Relaxed structures: Fm-3m Ag(111) on Fd-3m LaPt2(111)

4 cells of Ag(111) on 1 of LaPt2(111), with [01-1] along [10-1]; the film is strained by −4.5% and −4.5% in the plane and +3.7% along its normal. The learned potential PET-MAD placed the film on the substrate, for up to three pairs of terminations. DFT then relaxed up to 6 Å on each side of the interface, with the rest of the substrate held and the rest of the film rigid, and the same atoms of each slab alone.

The strained slab of Fm-3m Ag(111) alone (Ag20), relaxed in r2SCAN+rVV10:
20
Lattice="5.516 0 0 -2.758 4.777 0 0 0 23.04" pbc="T T F"
Ag 1.374 0.814 6.626
Ag 4.132 0.814 6.626
Ag -0.005 3.203 6.626
Ag 2.753 3.203 6.626
Ag -0.005 1.611 9.089
Ag 2.753 1.611 9.089
Ag -1.384 4 9.089
Ag 1.374 4 9.089
Ag -0.006 0.021 11.52
Ag 2.752 0.021 11.52
Ag -1.385 2.409 11.52
Ag 1.373 2.409 11.52
Ag 1.377 0.816 13.951
Ag 4.135 0.816 13.951
Ag -0.002 3.205 13.951
Ag 2.756 3.205 13.951
Ag -0.002 1.613 16.414
Ag 2.756 1.613 16.414
Ag -1.381 4.002 16.414
Ag 1.377 4.002 16.414

The interface (Ag20La6Pt12), relaxed in r2SCAN+rVV10:
38
Lattice="5.516 0 0 -2.758 4.777 0 0 0 38.4" pbc="T T F"
Pt 1.356 0.787 7.309
Pt 4.162 0.788 7.307
Pt 2.757 3.219 7.312
La -0.003 3.188 8.356
Pt 2.757 1.59 9.489
La 5.512 0.001 9.97
Pt 2.758 0 11.683
Pt -1.379 2.389 11.683
Pt 1.379 2.389 11.683
La 0 0 13.372
Pt -0.006 3.187 13.912
La 2.748 1.597 14.432
Pt 0.001 1.585 16.163
Pt -1.384 3.979 16.18
Pt 1.381 3.977 16.163
La 2.76 1.585 17.783
Pt 5.499 0.003 18.469
La -0.001 3.178 18.837
Ag 1.361 0.793 20.884
Ag 4.124 0.794 20.899
Ag 2.743 3.187 20.886
Ag -0.015 3.183 21.754
Ag 2.744 1.584 23.322
Ag -0.011 1.555 23.9
Ag -1.407 3.981 23.916
Ag 1.393 3.985 23.903
Ag 1.385 2.368 26.273
Ag 4.143 2.368 26.273
Ag 0.006 4.757 26.273
Ag 2.764 4.757 26.273
Ag 1.39 0.775 28.704
Ag 4.148 0.775 28.704
Ag 0.011 3.164 28.704
Ag 2.769 3.164 28.704
Ag 0.01 1.572 31.166
Ag 2.768 1.572 31.166
Ag -1.369 3.961 31.166
Ag 1.389 3.961 31.166

The interface (Ag20La6Pt12), relaxed in r2SCAN+rVV10:
38
Lattice="5.516 0 0 -2.758 4.777 0 0 0 38.4" pbc="T T F"
Pt 0.014 0.025 6.71
La -0.004 3.19 7.003
Pt 1.386 0.787 8.927
Pt 4.141 0.802 8.922
Pt 2.751 3.185 8.917
La -0.001 3.184 10.532
Pt 2.757 1.59 11.145
La 2.754 4.776 11.697
Pt 2.758 0 13.374
Pt -1.379 2.389 13.374
Pt 1.379 2.389 13.374
La -2.75 4.769 15.095
Pt 0.009 3.177 15.624
La 2.757 1.589 16.095
Pt -0.011 1.579 17.848
Pt -1.391 3.977 17.838
Pt 1.377 3.974 17.854
La 2.743 1.579 19.329
Ag 2.716 4.772 20.392
Ag 1.131 2.48 21.879
Ag 2.51 0.049 21.982
Ag 3.924 2.457 22
Ag 1.072 0.883 24.303
Ag 2.462 3.283 24.314
Ag 3.846 0.88 24.36
Ag -0.287 3.271 24.4
Ag -0.296 1.68 26.78
Ag 2.462 1.68 26.78
Ag -1.675 4.068 26.78
Ag 1.083 4.068 26.78
Ag 2.467 0.087 29.211
Ag 5.225 0.087 29.211
Ag 1.088 2.475 29.211
Ag 3.846 2.475 29.211
Ag 1.087 0.884 31.673
Ag 3.845 0.884 31.673
Ag -0.292 3.272 31.673
Ag 2.466 3.272 31.673
